Relaxed structures from a DFT study of one H2 molecule in amorphous silicon oxycarbide with 9% C and no H (modelled as Si42C10O64)

They can include metastable forms, forms that only their symmetry keeps from distorting, and reference structures, such as a clean host or a free molecule. Many lattices were held, and may come from another functional. Learned potentials proposed many of the starting structures, and made any amorphous part.

A cell of the film with one added H2 (10 C, 2 H, 64 O and 42 Si atoms), relaxed in r2SCAN+rVV10:
118
Lattice="11.7218 -0.2661 -0.0354 -0.2665 11.6506 -0.3247 -0.0356 -0.3248 11.7668" pbc="T T T"
Si 9.347 10.25 -0.109
H 1.059 5.374 0.214
O 9.82 6.557 0.36
H 1.503 5.236 0.799
O 7.285 6.337 0.943
Si 1.514 8.664 0.964
Si 8.952 3.24 1.127
O 10.145 2.138 1.197
O 1.468 10.219 1.385
Si 6.431 1.588 1.508
O 2.94 8.045 1.513
O 9.254 10.098 1.507
Si 1.707 0.159 1.555
Si 8.806 6.284 1.628
O 0.249 7.981 1.71
O 7.588 2.657 1.752
O 6.934 0.164 2.069
O 0.362 0.847 2.123
O 2.905 0.852 2.328
Si 11.145 1.813 2.405
O 5.154 2.039 2.384
C 9.212 4.604 2.428
O 0.102 3.535 2.817
C 9.245 7.554 2.902
Si 8.68 9.425 2.88
Si 11.123 7.446 3.033
O 7.045 9.681 3.003
Si 3.318 8.026 3.094
Si 6.25 11.103 3.145
Si 4.151 1.13 3.283
O 4.626 11.341 3.256
Si 10.88 4.462 3.414
O 11.546 5.933 3.523
O 10.134 1.37 3.585
O 4.79 8.457 3.626
O 2.967 6.587 3.745
O 2.41 9.145 3.754
O 6.845 7.054 3.908
O 9.234 10.295 4.144
Si 8.484 4.007 4.18
O -0.143 8.797 4.175
O 1.121 11.222 4.285
O 7.624 2.638 4.358
Si 8.374 6.861 4.445
O 3.719 1.992 4.596
Si 1.17 9.627 4.596
O 7.009 0.167 4.847
Si 5.714 7.808 4.791
C 10.173 3.772 4.996
Si 10.445 1.985 5.063
O 0.293 1.877 5.338
O 2.826 4.534 5.265
Si 3.124 6.131 5.307
O 5.335 3.937 5.353
Si 7.584 1.503 5.538
C 8.013 5.296 5.489
O 8.987 7.942 5.475
Si 3.845 3.293 5.563
Si 9.392 10.92 5.639
Si 0.756 0.413 5.823
C 4.854 6.63 5.897
O 6.538 8.745 5.884
O 10.972 10.877 5.992
Si 6.094 5.196 6.091
C 9.27 1.07 6.164
O 1.448 9.469 6.169
O 2.054 6.935 6.273
Si 9.561 4.551 6.572
Si 8.023 8.593 6.59
O 6.669 2.098 6.75
O 8.595 10.081 6.804
O 1.722 0.611 7.084
O 3.533 2.887 7.102
Si 2.026 8.343 7.146
O 10.855 5.263 7.364
O 3.595 8.656 7.513
Si 4.59 7.378 7.594
O 8.223 7.486 7.775
Si 9.678 1.659 7.869
C 6.253 4.88 7.931
Si 7.032 3.158 7.953
C 8.889 3.384 7.964
O 1.339 4.091 8.035
O 11.314 1.58 8.064
Si 2.679 3.247 8.444
O 3.772 6.231 8.433
Si 0.972 1.022 8.459
O 5.942 7.564 8.491
O 1.117 8.421 8.476
Si 0.142 5.019 8.614
Si 7.202 6.452 8.552
O 0.43 11.332 9.003
O 9.068 0.768 9.093
Si 4.755 5.155 9.147
O 2.061 1.959 9.207
O 6.458 2.408 9.285
O 1 6.103 9.441
O 3.763 3.915 9.463
Si 9.2 4.057 9.709
O 10.837 4.188 9.737
Si 0.617 7.621 9.788
O 10.722 7.369 9.904
C 8.182 5.779 10.015
O 5.388 5.88 10.498
Si 9.453 1.005 10.675
Si 9.382 7.034 10.749
O 11.077 0.951 10.805
Si 6.856 2.502 10.842
Si 0.288 -0.109 10.877
C 8.703 2.725 11.011
O 1.358 8.132 11.133
O 8.724 8.516 11.056
O 10.876 10.056 11.168
Si 6.77 5.422 11.259
O 8.873 -0.34 11.458
O 6.338 3.879 11.517
O 1.641 0.13 11.728
O 6.175 1.27 11.66

A cell of the film with one added H2 (10 C, 2 H, 64 O and 42 Si atoms), relaxed in r2SCAN+rVV10:
118
Lattice="11.7218 -0.2661 -0.0354 -0.2665 11.6506 -0.3247 -0.0356 -0.3248 11.7668" pbc="T T T"
Si 9.343 10.249 -0.113
O 9.821 6.559 0.357
O 7.288 6.359 0.933
Si 1.509 8.662 0.964
Si 8.953 3.24 1.124
O 10.163 2.156 1.188
O 1.438 10.214 1.394
Si 6.435 1.573 1.502
O 2.939 8.055 1.514
O 9.253 10.098 1.504
Si 1.705 0.154 1.554
Si 8.806 6.289 1.625
O 0.255 7.953 1.704
O 7.603 2.628 1.752
O 6.923 0.142 2.057
O 0.373 0.864 2.122
O 2.916 0.832 2.318
Si 11.152 1.827 2.402
O 5.16 2.026 2.382
C 9.2 4.607 2.425
H 5.641 5.248 2.543
H 5.351 4.568 2.64
O 0.103 3.55 2.817
C 9.25 7.557 2.901
Si 8.683 9.425 2.879
Si 11.125 7.444 3.03
O 7.049 9.676 3.007
Si 3.316 8.035 3.096
Si 6.251 11.096 3.144
Si 4.153 1.121 3.282
O 4.627 11.333 3.263
Si 10.87 4.466 3.417
O 11.536 5.935 3.536
O 10.136 1.377 3.576
O 4.794 8.449 3.618
O 2.945 6.604 3.751
O 2.427 9.169 3.758
O 6.853 7.069 3.908
O 9.238 10.297 4.141
Si 8.473 4.011 4.175
O -0.132 8.804 4.16
O 1.118 11.23 4.284
O 7.612 2.642 4.357
Si 8.379 6.865 4.447
O 3.715 1.994 4.586
Si 1.176 9.636 4.593
O 7.014 0.168 4.84
Si 5.715 7.81 4.79
C 10.163 3.773 4.993
Si 10.44 1.988 5.058
O 0.288 1.882 5.337
O 2.826 4.536 5.257
Si 3.117 6.134 5.306
O 5.331 3.928 5.369
Si 7.581 1.505 5.535
C 8.008 5.3 5.486
O 8.991 7.946 5.478
Si 3.838 3.292 5.561
Si 9.39 10.922 5.636
Si 0.751 0.419 5.823
C 4.85 6.631 5.892
O 6.536 8.747 5.886
O 10.969 10.881 5.992
Si 6.09 5.196 6.089
C 9.267 1.073 6.158
O 1.443 9.468 6.167
O 2.05 6.933 6.28
Si 9.555 4.552 6.569
Si 8.023 8.596 6.59
O 6.668 2.091 6.753
O 8.591 10.086 6.802
O 1.719 0.615 7.082
O 3.519 2.882 7.096
Si 2.023 8.345 7.146
O 10.85 5.264 7.362
O 3.594 8.657 7.509
Si 4.588 7.378 7.59
O 8.22 7.489 7.775
Si 9.675 1.66 7.864
C 6.251 4.881 7.929
Si 7.029 3.158 7.95
C 8.885 3.384 7.96
O 1.334 4.093 8.032
O 11.31 1.581 8.061
Si 2.672 3.247 8.44
O 3.77 6.231 8.429
Si 0.967 1.023 8.458
O 5.939 7.564 8.489
O 1.117 8.424 8.478
Si 0.137 5.021 8.614
Si 7.2 6.452 8.55
O 0.428 11.33 8.998
O 9.066 0.768 9.088
Si 4.753 5.154 9.142
O 2.054 1.962 9.207
O 6.453 2.417 9.286
O 0.997 6.103 9.443
O 3.76 3.914 9.456
Si 9.197 4.056 9.705
O 10.833 4.187 9.733
Si 0.615 7.622 9.788
O 10.72 7.372 9.901
C 8.181 5.779 10.011
O 5.386 5.873 10.496
Si 9.452 1.004 10.671
Si 9.381 7.034 10.746
O 11.076 0.946 10.801
Si 6.856 2.505 10.843
Si 0.286 -0.115 10.873
C 8.703 2.723 11.008
O 1.357 8.134 11.132
O 8.719 8.516 11.052
O 10.871 10.052 11.163
Si 6.772 5.425 11.256
O 8.872 -0.339 11.457
O 6.349 3.881 11.529
O 1.64 0.114 11.724
O 6.172 1.27 11.655

A cell of the film with one added H2 (10 C, 2 H, 64 O and 42 Si atoms), relaxed in r2SCAN+rVV10:
118
Lattice="11.7218 -0.2661 -0.0354 -0.2665 11.6506 -0.3247 -0.0356 -0.3248 11.7668" pbc="T T T"
Si 9.339 10.248 -0.115
H 2.048 3.164 0.138
O 9.815 6.56 0.357
H 1.839 3.651 0.664
O 7.282 6.347 0.94
Si 1.506 8.67 0.963
Si 8.972 3.238 1.121
O 10.205 2.183 1.176
O 1.45 10.222 1.394
Si 1.721 0.162 1.544
Si 6.448 1.57 1.508
O 2.934 8.051 1.508
O 9.246 10.096 1.501
Si 8.802 6.288 1.626
O 0.247 7.969 1.703
O 7.637 2.602 1.754
O 6.919 0.129 2.054
O 0.4 0.881 2.125
O 2.944 0.842 2.288
Si 11.178 1.844 2.4
O 5.187 2.039 2.399
C 9.207 4.607 2.426
O 0.122 3.566 2.832
C 9.243 7.557 2.9
Si 8.678 9.424 2.878
Si 11.119 7.454 3.03
O 7.045 9.671 3.013
Si 3.314 8.028 3.09
Si 6.247 11.092 3.146
Si 4.163 1.13 3.276
O 4.625 11.337 3.267
Si 10.877 4.475 3.423
O 11.538 5.947 3.538
O 10.149 1.392 3.564
O 4.79 8.45 3.616
O 2.955 6.592 3.743
O 2.416 9.153 3.754
O 6.843 7.05 3.905
O 9.238 10.301 4.135
Si 8.482 4.011 4.178
O -0.142 8.813 4.162
O 1.128 11.23 4.281
O 7.62 2.643 4.358
Si 8.373 6.862 4.444
O 3.708 1.995 4.58
Si 1.174 9.635 4.591
O 7.015 0.169 4.838
Si 5.711 7.805 4.786
C 10.169 3.777 4.997
Si 10.445 1.99 5.052
O 0.292 1.882 5.334
O 5.33 3.934 5.349
O 2.821 4.535 5.258
Si 3.118 6.132 5.303
Si 7.584 1.505 5.534
C 8.01 5.298 5.489
O 8.985 7.945 5.472
Si 3.838 3.293 5.553
Si 9.393 10.922 5.631
Si 0.756 0.419 5.818
C 4.849 6.629 5.893
O 6.534 8.744 5.88
O 10.973 10.881 5.984
Si 6.09 5.195 6.086
C 9.271 1.073 6.152
O 1.445 9.469 6.165
O 2.048 6.933 6.271
Si 9.558 4.553 6.573
Si 8.02 8.595 6.586
O 6.67 2.093 6.751
O 8.592 10.084 6.795
O 1.721 0.613 7.079
O 3.523 2.883 7.091
Si 2.02 8.342 7.143
O 10.853 5.264 7.368
O 3.589 8.651 7.513
Si 4.585 7.373 7.591
O 8.216 7.489 7.773
Si 9.677 1.659 7.86
C 6.251 4.878 7.926
Si 7.031 3.157 7.951
C 8.887 3.383 7.961
O 1.337 4.092 8.036
O 11.313 1.58 8.059
Si 2.675 3.243 8.436
O 3.768 6.224 8.429
Si 0.968 1.018 8.455
Si 7.198 6.451 8.549
O 5.935 7.561 8.49
O 1.109 8.418 8.472
Si 0.14 5.019 8.619
O 0.427 11.323 8.991
O 9.064 0.766 9.082
Si 4.754 5.148 9.14
O 2.058 1.955 9.204
O 6.455 2.417 9.289
O 3.763 3.905 9.454
O 0.997 6.101 9.45
Si 9.198 4.054 9.706
O 10.834 4.185 9.737
Si 0.611 7.621 9.788
O 10.716 7.37 9.9
C 8.178 5.777 10.012
O 5.387 5.865 10.495
Si 9.452 1.001 10.663
Si 9.377 7.033 10.744
O 11.076 0.938 10.791
Si 6.858 2.503 10.847
Si 0.283 -0.123 10.866
C 8.705 2.72 11.007
O 8.714 8.516 11.048
O 1.35 8.142 11.13
O 10.868 10.048 11.162
Si 6.77 5.42 11.26
O 8.871 -0.337 11.456
O 6.35 3.876 11.539
O 1.641 0.106 11.712
O 6.174 1.27 11.662

A cell of the film with one added H2 (10 C, 2 H, 64 O and 42 Si atoms), relaxed in r2SCAN+rVV10:
118
Lattice="11.7218 -0.2661 -0.0354 -0.2665 11.6506 -0.3247 -0.0356 -0.3248 11.7668" pbc="T T T"
Si 9.354 10.284 -0.129
O 9.829 6.593 0.339
O 7.297 6.377 0.921
Si 1.514 8.695 0.944
Si 8.957 3.278 1.11
O 10.152 2.177 1.181
O 1.44 10.246 1.375
Si 1.712 0.186 1.538
Si 6.441 1.62 1.489
O 2.943 8.087 1.495
O 9.267 10.132 1.488
Si 8.818 6.322 1.608
O 7.593 2.695 1.735
O 0.261 7.983 1.683
O 6.949 0.198 2.052
O 0.377 0.896 2.099
O 2.92 0.86 2.309
H 4.613 5.079 2.25
Si 11.154 1.855 2.387
O 5.16 2.064 2.361
C 9.217 4.642 2.411
H 5.33 5.247 2.365
O 0.11 3.578 2.795
C 9.26 7.59 2.884
Si 8.695 9.46 2.862
Si 11.137 7.476 3.013
O 7.061 9.714 2.986
Si 3.321 8.075 3.076
Si 6.267 11.137 3.128
O 4.643 11.372 3.244
Si 4.161 1.156 3.264
Si 10.885 4.498 3.401
O 11.549 5.966 3.518
O 10.149 1.405 3.569
O 4.806 8.473 3.59
O 2.922 6.658 3.747
O 2.45 9.229 3.73
O 6.86 7.084 3.885
O -0.111 8.834 4.139
O 9.251 10.33 4.126
Si 8.489 4.043 4.162
O 7.631 2.672 4.34
O 1.121 11.268 4.267
Si 8.388 6.894 4.427
O 3.724 2.027 4.571
Si 1.193 9.673 4.569
O 7.026 0.199 4.831
Si 5.724 7.833 4.764
Si 10.452 2.021 5.047
C 10.178 3.806 4.978
O 2.833 4.572 5.232
O 0.3 1.918 5.329
O 5.342 3.968 5.336
Si 3.118 6.171 5.293
Si 7.594 1.538 5.521
Si 3.849 3.33 5.537
C 8.019 5.331 5.472
O 9 7.977 5.456
Si 9.4 10.955 5.621
Si 0.76 0.452 5.811
C 4.856 6.664 5.873
O 6.546 8.772 5.859
O 10.979 10.914 5.981
C 9.278 1.106 6.147
Si 6.098 5.23 6.071
O 1.462 9.501 6.143
O 2.055 6.962 6.278
Si 9.567 4.585 6.555
Si 8.031 8.626 6.568
O 6.677 2.131 6.732
O 8.597 10.116 6.782
O 1.73 0.645 7.068
O 3.533 2.926 7.075
Si 2.031 8.381 7.131
O 10.861 5.3 7.345
O 3.602 8.691 7.496
Si 4.596 7.412 7.572
O 8.23 7.519 7.754
Si 9.687 1.694 7.852
Si 7.04 3.192 7.934
C 8.897 3.418 7.946
C 6.26 4.914 7.911
O 11.323 1.618 8.048
O 1.346 4.13 8.016
Si 0.98 1.059 8.443
Si 2.685 3.285 8.421
O 3.781 6.265 8.412
Si 7.209 6.486 8.531
O 5.949 7.599 8.467
O 1.12 8.468 8.459
Si 0.148 5.058 8.597
O 0.439 11.368 8.985
O 9.079 0.802 9.077
Si 4.764 5.19 9.126
O 2.07 1.997 9.188
O 6.467 2.443 9.267
O 3.772 3.949 9.44
O 1.007 6.143 9.421
Si 9.208 4.093 9.69
O 10.843 4.226 9.718
Si 0.62 7.661 9.767
O 10.726 7.407 9.881
C 8.189 5.815 9.995
O 5.396 5.914 10.479
Si 9.464 1.04 10.659
Si 9.388 7.069 10.728
O 11.088 0.984 10.793
Si 6.867 2.537 10.823
Si 0.296 -0.078 10.859
C 8.713 2.76 10.993
O 8.728 8.551 11.037
O 1.362 8.17 11.113
O 10.881 10.087 11.144
Si 6.778 5.459 11.239
O 8.882 -0.304 11.441
O 6.35 3.914 11.498
O 6.186 1.303 11.641
O 1.653 0.149 11.709

A cell of the film with one added H2 (10 C, 2 H, 64 O and 42 Si atoms), relaxed in r2SCAN+rVV10:
118
Lattice="11.7218 -0.2661 -0.0354 -0.2665 11.6506 -0.3247 -0.0356 -0.3248 11.7668" pbc="T T T"
H 5.6 8.998 -0.252
Si 9.338 10.218 -0.092
O 9.812 6.526 0.38
H 5.865 9.043 0.443
O 7.278 6.312 0.966
Si 1.502 8.637 0.986
Si 8.961 3.208 1.145
O 10.182 2.137 1.203
O 1.447 10.19 1.412
Si 6.439 1.542 1.528
O 2.927 8.017 1.534
O 9.242 10.065 1.524
Si 1.71 0.13 1.572
Si 8.799 6.254 1.649
O 0.242 7.939 1.726
O 7.618 2.586 1.775
O 6.922 0.108 2.081
O 0.381 0.838 2.151
O 2.925 0.813 2.326
Si 11.16 1.803 2.425
O 5.173 2.005 2.413
C 9.204 4.575 2.449
O 0.111 3.525 2.846
C 9.239 7.524 2.923
Si 8.674 9.392 2.9
O 7.039 9.642 3.031
Si 11.116 7.418 3.053
Si 3.31 7.996 3.114
Si 6.244 11.064 3.167
Si 4.155 1.098 3.299
O 4.621 11.306 3.284
Si 10.874 4.439 3.442
O 10.134 1.356 3.592
O 11.535 5.91 3.556
O 4.786 8.418 3.637
O 2.951 6.561 3.768
O 2.413 9.122 3.779
O 6.839 7.02 3.927
Si 8.477 3.978 4.2
O -0.146 8.775 4.187
O 9.23 10.268 4.159
O 1.119 11.195 4.304
O 7.615 2.611 4.38
Si 8.368 6.83 4.466
O 3.71 1.963 4.606
Si 1.168 9.601 4.615
Si 5.707 7.774 4.808
O 7.008 0.137 4.862
C 10.165 3.744 5.018
Si 10.438 1.957 5.077
O 2.818 4.503 5.282
Si 3.114 6.1 5.328
O 0.285 1.847 5.355
O 5.327 3.905 5.372
C 8.006 5.267 5.51
O 8.979 7.914 5.495
Si 7.577 1.474 5.557
Si 3.837 3.262 5.577
Si 9.385 10.89 5.655
Si 0.749 0.384 5.841
C 4.845 6.599 5.916
O 6.528 8.714 5.902
O 10.965 10.847 6.008
Si 6.086 5.165 6.109
C 9.264 1.041 6.177
O 1.438 9.436 6.189
O 2.045 6.902 6.297
Si 9.554 4.521 6.594
Si 8.014 8.565 6.608
O 6.663 2.063 6.773
O 8.585 10.053 6.819
O 1.714 0.58 7.101
O 3.522 2.852 7.115
Si 2.016 8.311 7.167
O 10.849 5.233 7.387
O 3.586 8.622 7.536
Si 4.581 7.344 7.614
O 8.21 7.458 7.795
Si 9.671 1.628 7.884
C 6.246 4.848 7.948
Si 7.026 3.127 7.973
C 8.882 3.353 7.982
O 11.307 1.547 8.081
O 1.332 4.059 8.054
Si 0.963 0.988 8.477
Si 2.67 3.212 8.458
O 3.764 6.195 8.452
O 5.93 7.532 8.516
O 1.108 8.388 8.497
Si 0.136 4.988 8.638
Si 7.193 6.421 8.573
O 0.424 11.295 9.019
O 9.058 0.736 9.107
O 2.052 1.926 9.225
Si 4.748 5.117 9.162
O 6.45 2.387 9.31
O 3.757 3.877 9.477
O 0.996 6.068 9.468
Si 9.194 4.024 9.728
O 10.829 4.155 9.757
Si 0.61 7.587 9.81
O 10.715 7.333 9.922
C 8.173 5.748 10.036
O 5.38 5.835 10.517
Si 9.446 0.972 10.688
O 11.07 0.914 10.815
Si 9.375 7.001 10.767
Si 0.28 -0.145 10.893
Si 6.853 2.474 10.867
C 8.7 2.691 11.03
O 8.72 8.485 11.07
O 1.349 8.105 11.154
O 10.867 10.024 11.188
Si 6.764 5.391 11.283
O 8.867 -0.369 11.478
O 6.343 3.846 11.557
O 1.635 0.091 11.743
O 6.171 1.239 11.682
